Relaxed surfaces of YVO3 (Pnma)

Miller indices refer to the conventional cell with roughly a = 5.6 Å, b = 7.5 Å, c = 5.3 Å. A slab's termination, or an adsorbate's site, needn't be the most stable one. Unless it was free, the lattice is the bulk crystal's, which may come from another functional.

A (121) slab (36 O, 12 V and 12 Y atoms, net moment 24 μB), relaxed in r2SCAN:
60
Lattice="7.7334 0 0 -0.5851 10.7764 0 0 0 23.006" pbc="T T F"
O 6.968 9.043 7.763
O 3.791 1.615 7.89
O -0.139 3.375 7.944
O 3.999 6.987 7.941
O 1.982 5.086 8.268
Y 1.957 2.72 8.658
Y 5.672 2.677 8.738
V 4.112 0.022 8.814
V 0.135 5.066 8.785
V 3.799 5.37 8.803
V -0.314 10.412 8.757
O 6.116 0.459 8.93
O 1.708 10.051 8.876
Y 5.832 7.702 9.036
Y 2.157 7.867 9.028
O 5.836 5.202 9.205
O 0.216 6.927 9.613
O 3.638 3.594 9.844
O 4.149 9.007 9.856
O 0.881 1.34 9.981
O 3.238 6.396 10.397
O 0.603 4.149 10.472
O 3.923 0.753 10.622
O 7.206 9.55 10.552
O 6.057 2.535 10.905
Y 6.027 0.06 11.227
Y 1.407 10.736 11.417
V 0.293 2.5 11.503
V 4.159 2.5 11.503
O 5.843 7.263 11.481
V 0 7.888 11.503
V 3.867 7.888 11.503
O 1.89 8.512 11.525
Y 6.327 5.039 11.589
Y 2.292 4.939 11.779
O 2.262 2.464 12.101
O 4.396 4.247 12.384
O -0.018 0.851 12.534
O 0.527 6.226 12.454
O 4.495 9.38 12.609
O 7.438 3.659 13.025
O 4.68 1.405 13.162
O 3.585 6.769 13.15
O -0.216 8.849 13.393
O 1.898 10.574 13.801
Y 5.576 7.909 13.978
Y 1.901 8.074 13.97
O 2.203 4.54 14.076
O 6.026 5.724 14.13
V 4.207 4.977 14.192
V 0.314 5.363 14.249
V 3.934 10.405 14.203
V -0.135 10.709 14.221
Y 2.646 2.322 14.268
Y 6.361 2.28 14.348
O 5.752 10.689 14.738
O 0.724 1.624 15.062
O 4.528 3.384 15.116
O 3.735 8.788 15.065
O 0.765 6.733 15.243

A (121) slab with H2O added as an adsorbate (2 H, 37 O, 12 V and 12 Y atoms, net moment 24 μB), relaxed in r2SCAN with the first 35 atoms held:
63
Lattice="7.7334 0 0 -0.5851 10.7764 0 0 0 23.006" pbc="T T F"
O 6.968 9.043 6.513
O 3.791 1.615 6.64
O -0.139 3.375 6.694
O 3.999 6.987 6.691
O 1.982 5.086 7.018
Y 1.957 2.72 7.408
Y 5.672 2.677 7.488
V 0.135 5.066 7.535
V -0.314 10.412 7.507
V 4.112 0.022 7.564
V 3.799 5.37 7.553
O 1.708 10.051 7.626
O 6.116 0.459 7.68
Y 5.832 7.702 7.786
Y 2.157 7.867 7.778
O 5.836 5.202 7.955
O 0.216 6.927 8.363
O 3.638 3.594 8.594
O 4.149 9.007 8.606
O 0.881 1.34 8.731
O 3.238 6.396 9.147
O 0.603 4.149 9.222
O 7.206 9.55 9.302
O 3.923 0.753 9.372
O 6.057 2.535 9.655
Y 6.027 0.06 9.977
O 5.843 7.263 10.231
Y 1.407 10.736 10.167
V 0.293 2.5 10.253
V 4.159 2.5 10.253
Y 6.327 5.039 10.339
V 0 7.888 10.253
V 3.867 7.888 10.253
O 1.89 8.512 10.275
Y 2.292 4.939 10.529
O 2.259 2.472 10.847
O 4.401 4.251 11.132
O 0.54 6.229 11.217
O -0.023 0.857 11.288
O 4.481 9.384 11.364
O 7.45 3.661 11.781
O 4.66 1.408 11.898
O 3.585 6.766 11.916
O -0.22 8.837 12.135
O 1.873 10.585 12.533
Y 1.894 8.064 12.705
O 2.203 4.529 12.825
Y 5.559 7.933 12.803
V 4.226 4.973 12.939
O 6.048 5.708 12.883
V 3.897 10.415 12.943
Y 2.625 2.311 13.013
V 0.323 5.32 12.976
V -0.167 10.685 12.974
Y 6.347 2.258 13.082
O 5.714 10.704 13.46
O 0.702 1.622 13.814
O 3.663 8.828 13.832
O 4.525 3.379 13.864
O 0.825 6.687 14.043
H -0.259 7.445 14.746
O 6.675 8.084 14.881
H 6.345 8.039 15.779

A (121) slab with H2O added as an adsorbate (2 H, 37 O, 12 V and 12 Y atoms, net moment 24 μB), relaxed in r2SCAN with the first 35 atoms held:
63
Lattice="7.7334 0 0 -0.5851 10.7764 0 0 0 23.006" pbc="T T F"
O 6.968 9.043 6.513
O 3.791 1.615 6.64
O -0.139 3.375 6.694
O 3.999 6.987 6.691
O 1.982 5.086 7.018
Y 1.957 2.72 7.408
Y 5.672 2.677 7.488
V 0.135 5.066 7.535
V -0.314 10.412 7.507
V 4.112 0.022 7.564
V 3.799 5.37 7.553
O 1.708 10.051 7.626
O 6.116 0.459 7.68
Y 5.832 7.702 7.786
Y 2.157 7.867 7.778
O 5.836 5.202 7.955
O 0.216 6.927 8.363
O 3.638 3.594 8.594
O 4.149 9.007 8.606
O 0.881 1.34 8.731
O 3.238 6.396 9.147
O 0.603 4.149 9.222
O 7.206 9.55 9.302
O 3.923 0.753 9.372
O 6.057 2.535 9.655
Y 6.027 0.06 9.977
O 5.843 7.263 10.231
Y 1.407 10.736 10.167
V 0.293 2.5 10.253
V 4.159 2.5 10.253
Y 6.327 5.039 10.339
V 0 7.888 10.253
V 3.867 7.888 10.253
O 1.89 8.512 10.275
Y 2.292 4.939 10.529
O 2.264 2.455 10.844
O 4.408 4.222 11.167
O 0.532 6.236 11.207
O -0.016 0.845 11.28
O 4.486 9.38 11.366
O 7.452 3.67 11.774
O 4.67 1.382 11.921
O 3.58 6.774 11.879
O -0.214 8.844 12.15
O 1.899 10.559 12.57
Y 5.583 7.912 12.703
Y 1.901 8.096 12.685
O 2.191 4.534 12.815
O 6.049 5.743 12.884
Y 2.667 2.343 13.015
V 4.167 5.05 13.012
V 0.309 5.367 12.987
V 3.948 10.408 12.958
V -0.13 10.736 12.984
Y 6.328 2.309 13.087
O 5.753 10.69 13.486
O 0.722 1.637 13.805
O 3.749 8.747 13.845
O 4.523 3.361 13.861
O 0.897 6.687 14.023
H 2.562 6.087 14.752
O 3.544 6.147 14.784
H 3.686 7.119 14.754

A (121) slab with H2O added as an adsorbate (2 H, 37 O, 12 V and 12 Y atoms, net moment 24 μB), relaxed in r2SCAN with the first 35 atoms held:
63
Lattice="7.7334 0 0 -0.5851 10.7764 0 0 0 23.006" pbc="T T F"
O 6.968 9.043 6.513
O 3.791 1.615 6.64
O -0.139 3.375 6.694
O 3.999 6.987 6.691
O 1.982 5.086 7.018
Y 1.957 2.72 7.408
Y 5.672 2.677 7.488
V 0.135 5.066 7.535
V -0.314 10.412 7.507
V 4.112 0.022 7.564
V 3.799 5.37 7.553
O 1.708 10.051 7.626
O 6.116 0.459 7.68
Y 5.832 7.702 7.786
Y 2.157 7.867 7.778
O 5.836 5.202 7.955
O 0.216 6.927 8.363
O 3.638 3.594 8.594
O 4.149 9.007 8.606
O 0.881 1.34 8.731
O 3.238 6.396 9.147
O 0.603 4.149 9.222
O 7.206 9.55 9.302
O 3.923 0.753 9.372
O 6.057 2.535 9.655
Y 6.027 0.06 9.977
O 5.843 7.263 10.231
Y 1.407 10.736 10.167
V 0.293 2.5 10.253
V 4.159 2.5 10.253
Y 6.327 5.039 10.339
V 0 7.888 10.253
V 3.867 7.888 10.253
O 1.89 8.512 10.275
Y 2.292 4.939 10.529
O 2.262 2.48 10.85
O 4.396 4.253 11.128
O 0.537 6.232 11.214
O -0.025 0.872 11.319
O 4.482 9.379 11.356
O 7.452 3.674 11.792
O 4.689 1.393 11.894
O 3.591 6.775 11.905
O -0.227 8.834 12.081
O 1.91 10.572 12.496
Y 5.566 7.921 12.724
Y 1.908 8.106 12.692
O 2.199 4.555 12.851
V 4.225 4.957 12.944
O 6.032 5.729 12.881
V 3.939 10.409 12.948
Y 2.636 2.302 13.01
V 0.312 5.365 12.992
V -0.106 10.615 13.033
Y 6.408 2.211 13.072
O 5.74 10.65 13.476
O 0.749 1.591 13.847
O 4.551 3.367 13.844
O 3.72 8.796 13.822
O 0.705 6.797 14.024
H 0.406 8.186 14.645
O 0.388 9.212 14.691
H 0.738 9.497 15.538

A (121) slab with NH3 added as an adsorbate (3 H, 1 N, 36 O, 12 V and 12 Y atoms, net moment 24 μB), relaxed in r2SCAN with the first 35 atoms held:
64
Lattice="7.7334 0 0 -0.5851 10.7764 0 0 0 23.006" pbc="T T F"
O 6.968 9.043 6.513
O 3.791 1.615 6.64
O -0.139 3.375 6.694
O 3.999 6.987 6.691
O 1.982 5.086 7.018
Y 1.957 2.72 7.408
Y 5.672 2.677 7.488
V 0.135 5.066 7.535
V -0.314 10.412 7.507
V 4.112 0.022 7.564
V 3.799 5.37 7.553
O 1.708 10.051 7.626
O 6.116 0.459 7.68
Y 5.832 7.702 7.786
Y 2.157 7.867 7.778
O 5.836 5.202 7.955
O 0.216 6.927 8.363
O 3.638 3.594 8.594
O 4.149 9.007 8.606
O 0.881 1.34 8.731
O 3.238 6.396 9.147
O 0.603 4.149 9.222
O 7.206 9.55 9.302
O 3.923 0.753 9.372
O 6.057 2.535 9.655
Y 6.027 0.06 9.977
O 5.843 7.263 10.231
Y 1.407 10.736 10.167
V 0.293 2.5 10.253
V 4.159 2.5 10.253
Y 6.327 5.039 10.339
V 0 7.888 10.253
V 3.867 7.888 10.253
O 1.89 8.512 10.275
Y 2.292 4.939 10.529
O 2.263 2.455 10.842
O 4.406 4.221 11.16
O 0.534 6.235 11.206
O -0.019 0.849 11.283
O 4.488 9.382 11.364
O 7.455 3.668 11.77
O 4.674 1.389 11.916
O 3.582 6.776 11.895
O -0.22 8.844 12.154
O 1.896 10.565 12.557
Y 5.571 7.905 12.707
Y 1.9 8.093 12.699
O 2.194 4.534 12.82
O 6.053 5.734 12.876
Y 2.668 2.337 13.006
V 4.179 5.044 13.017
V 0.315 5.369 12.988
V 3.945 10.412 12.958
V -0.133 10.73 12.981
Y 6.337 2.304 13.079
O 5.753 10.699 13.498
O 0.728 1.637 13.81
O 3.737 8.78 13.84
O 4.529 3.355 13.884
O 0.858 6.699 14.025
H 2.646 5.927 14.949
N 3.667 5.993 14.925
H 3.862 6.98 15.087
H 4.048 5.446 15.69

A (121) slab with NH3 added as an adsorbate (3 H, 1 N, 36 O, 12 V and 12 Y atoms, net moment 24 μB), relaxed in r2SCAN with the first 35 atoms held:
64
Lattice="7.7334 0 0 -0.5851 10.7764 0 0 0 23.006" pbc="T T F"
O 6.968 9.043 6.513
O 3.791 1.615 6.64
O -0.139 3.375 6.694
O 3.999 6.987 6.691
O 1.982 5.086 7.018
Y 1.957 2.72 7.408
Y 5.672 2.677 7.488
V 0.135 5.066 7.535
V -0.314 10.412 7.507
V 4.112 0.022 7.564
V 3.799 5.37 7.553
O 1.708 10.051 7.626
O 6.116 0.459 7.68
Y 5.832 7.702 7.786
Y 2.157 7.867 7.778
O 5.836 5.202 7.955
O 0.216 6.927 8.363
O 3.638 3.594 8.594
O 4.149 9.007 8.606
O 0.881 1.34 8.731
O 3.238 6.396 9.147
O 0.603 4.149 9.222
O 7.206 9.55 9.302
O 3.923 0.753 9.372
O 6.057 2.535 9.655
Y 6.027 0.06 9.977
O 5.843 7.263 10.231
Y 1.407 10.736 10.167
V 0.293 2.5 10.253
V 4.159 2.5 10.253
Y 6.327 5.039 10.339
V 0 7.888 10.253
V 3.867 7.888 10.253
O 1.89 8.512 10.275
Y 2.292 4.939 10.529
O 2.261 2.467 10.846
O 4.399 4.249 11.13
O 0.538 6.23 11.215
O -0.029 0.856 11.288
O 4.484 9.385 11.367
O 7.449 3.658 11.775
O 4.675 1.406 11.901
O 3.587 6.766 11.916
O -0.223 8.838 12.158
O 1.874 10.6 12.523
Y 1.885 8.059 12.703
O 2.209 4.524 12.82
Y 5.559 7.914 12.793
V 4.221 4.971 12.937
O 6.045 5.702 12.883
Y 2.636 2.312 13.012
V 0.33 5.341 12.992
V 3.903 10.413 12.95
V -0.152 10.701 12.966
Y 6.354 2.27 13.084
O 5.731 10.686 13.498
O 0.709 1.62 13.822
O 3.638 8.842 13.833
O 4.528 3.379 13.87
O 0.833 6.682 14.032
H 7.177 7.454 15.156
N 6.243 7.878 15.174
H 6.285 8.804 15.584
H 5.647 7.32 15.772

A (121) slab (36 O, 12 V and 12 Y atoms, net moment 24 μB), relaxed in HSE06+D4 with the first 35 atoms held:
60
Lattice="7.7334 0 0 -0.5851 10.7764 0 0 0 23.006" pbc="T T F"
O 6.968 9.043 6.513
O 3.791 1.615 6.64
O -0.139 3.375 6.694
O 3.999 6.987 6.691
O 1.982 5.086 7.018
Y 1.957 2.72 7.408
Y 5.672 2.677 7.488
V 0.135 5.066 7.535
V -0.314 10.412 7.507
V 4.112 0.022 7.564
V 3.799 5.37 7.553
O 1.708 10.051 7.626
O 6.116 0.459 7.68
Y 5.832 7.702 7.786
Y 2.157 7.867 7.778
O 5.836 5.202 7.955
O 0.216 6.927 8.363
O 3.638 3.594 8.594
O 4.149 9.007 8.606
O 0.881 1.34 8.731
O 3.238 6.396 9.147
O 0.603 4.149 9.222
O 7.206 9.55 9.302
O 3.923 0.753 9.372
O 6.057 2.535 9.655
Y 6.027 0.06 9.977
O 5.843 7.263 10.231
Y 1.407 10.736 10.167
V 0.293 2.5 10.253
V 4.159 2.5 10.253
Y 6.327 5.039 10.339
V 0 7.888 10.253
V 3.867 7.888 10.253
O 1.89 8.512 10.275
Y 2.292 4.939 10.529
O 2.263 2.475 10.839
O 4.399 4.244 11.117
O 0.526 6.228 11.181
O -0.016 0.852 11.257
O 4.506 9.375 11.337
O 7.431 3.656 11.768
O 4.661 1.409 11.909
O 3.584 6.771 11.887
O -0.221 8.857 12.143
O 1.893 10.578 12.526
Y 5.57 7.905 12.698
Y 1.904 8.07 12.708
O 2.208 4.539 12.799
O 6.018 5.735 12.847
V 4.211 4.975 12.917
V 3.929 10.409 12.911
V -0.139 10.714 12.947
Y 2.627 2.344 12.986
V 0.315 5.372 12.974
Y 6.346 2.27 13.07
O 5.74 10.739 13.465
O 0.719 1.635 13.766
O 4.521 3.38 13.83
O 3.744 8.779 13.766
O 0.778 6.741 13.963

A (121) slab with H2O added as an adsorbate (2 H, 37 O, 12 V and 12 Y atoms, net moment 24 μB), relaxed in HSE06+D4 with the first 35 atoms held:
63
Lattice="7.7334 0 0 -0.5851 10.7764 0 0 0 23.006" pbc="T T F"
O 6.968 9.043 6.513
O 3.791 1.615 6.64
O -0.139 3.375 6.694
O 3.999 6.987 6.691
O 1.982 5.086 7.018
Y 1.957 2.72 7.408
Y 5.672 2.677 7.488
V 0.135 5.066 7.535
V -0.314 10.412 7.507
V 4.112 0.022 7.564
V 3.799 5.37 7.553
O 1.708 10.051 7.626
O 6.116 0.459 7.68
Y 5.832 7.702 7.786
Y 2.157 7.867 7.778
O 5.836 5.202 7.955
O 0.216 6.927 8.363
O 3.638 3.594 8.594
O 4.149 9.007 8.606
O 0.881 1.34 8.731
O 3.238 6.396 9.147
O 0.603 4.149 9.222
O 7.206 9.55 9.302
O 3.923 0.753 9.372
O 6.057 2.535 9.655
Y 6.027 0.06 9.977
O 5.843 7.263 10.231
Y 1.407 10.736 10.167
V 0.293 2.5 10.253
V 4.159 2.5 10.253
Y 6.327 5.039 10.339
V 0 7.888 10.253
V 3.867 7.888 10.253
O 1.89 8.512 10.275
Y 2.292 4.939 10.529
O 2.259 2.483 10.835
O 4.402 4.247 11.114
O 0.539 6.23 11.196
O -0.022 0.859 11.261
O 4.493 9.379 11.341
O 7.444 3.659 11.775
O 4.641 1.418 11.898
O 3.582 6.766 11.903
O -0.222 8.85 12.132
O 1.867 10.596 12.509
Y 1.895 8.063 12.688
O 2.202 4.529 12.798
O 6.042 5.716 12.838
Y 5.555 7.93 12.777
V 4.224 4.974 12.911
V 0.318 5.326 12.945
V 3.89 10.419 12.899
V -0.168 10.697 12.95
Y 2.608 2.333 12.982
Y 6.33 2.255 13.06
O 5.705 10.752 13.443
O 0.698 1.632 13.771
O 4.516 3.378 13.832
O 3.666 8.816 13.777
O 0.822 6.694 14.003
H -0.272 7.413 14.712
O 6.646 8.024 14.861
H 6.313 7.955 15.754

A (121) slab with NH3 added as an adsorbate (3 H, 1 N, 36 O, 12 V and 12 Y atoms, net moment 24 μB), relaxed in HSE06+D4 with the first 35 atoms held:
64
Lattice="7.7334 0 0 -0.5851 10.7764 0 0 0 23.006" pbc="T T F"
O 6.968 9.043 6.513
O 3.791 1.615 6.64
O -0.139 3.375 6.694
O 3.999 6.987 6.691
O 1.982 5.086 7.018
Y 1.957 2.72 7.408
Y 5.672 2.677 7.488
V 0.135 5.066 7.535
V -0.314 10.412 7.507
V 4.112 0.022 7.564
V 3.799 5.37 7.553
O 1.708 10.051 7.626
O 6.116 0.459 7.68
Y 5.832 7.702 7.786
Y 2.157 7.867 7.778
O 5.836 5.202 7.955
O 0.216 6.927 8.363
O 3.638 3.594 8.594
O 4.149 9.007 8.606
O 0.881 1.34 8.731
O 3.238 6.396 9.147
O 0.603 4.149 9.222
O 7.206 9.55 9.302
O 3.923 0.753 9.372
O 6.057 2.535 9.655
Y 6.027 0.06 9.977
O 5.843 7.263 10.231
Y 1.407 10.736 10.167
V 0.293 2.5 10.253
V 4.159 2.5 10.253
Y 6.327 5.039 10.339
V 0 7.888 10.253
V 3.867 7.888 10.253
O 1.89 8.512 10.275
Y 2.292 4.939 10.529
O 2.264 2.464 10.831
O 4.406 4.222 11.143
O 0.534 6.239 11.184
O -0.014 0.848 11.254
O 4.498 9.376 11.342
O 7.444 3.663 11.765
O 4.657 1.391 11.91
O 3.579 6.781 11.878
O -0.225 8.849 12.156
O 1.892 10.56 12.532
Y 5.567 7.897 12.676
Y 1.899 8.088 12.683
O 2.196 4.532 12.79
O 6.046 5.742 12.838
V 3.937 10.412 12.917
Y 2.65 2.355 12.979
V 4.18 5.037 12.992
V 0.316 5.371 12.961
V -0.139 10.734 12.957
Y 6.318 2.295 13.057
O 5.738 10.749 13.476
O 0.724 1.646 13.766
O 3.747 8.773 13.791
O 4.519 3.349 13.852
O 0.869 6.701 13.992
H 2.635 5.967 14.885
N 3.658 6.004 14.877
H 3.877 6.988 15.023
H 4.013 5.458 15.652
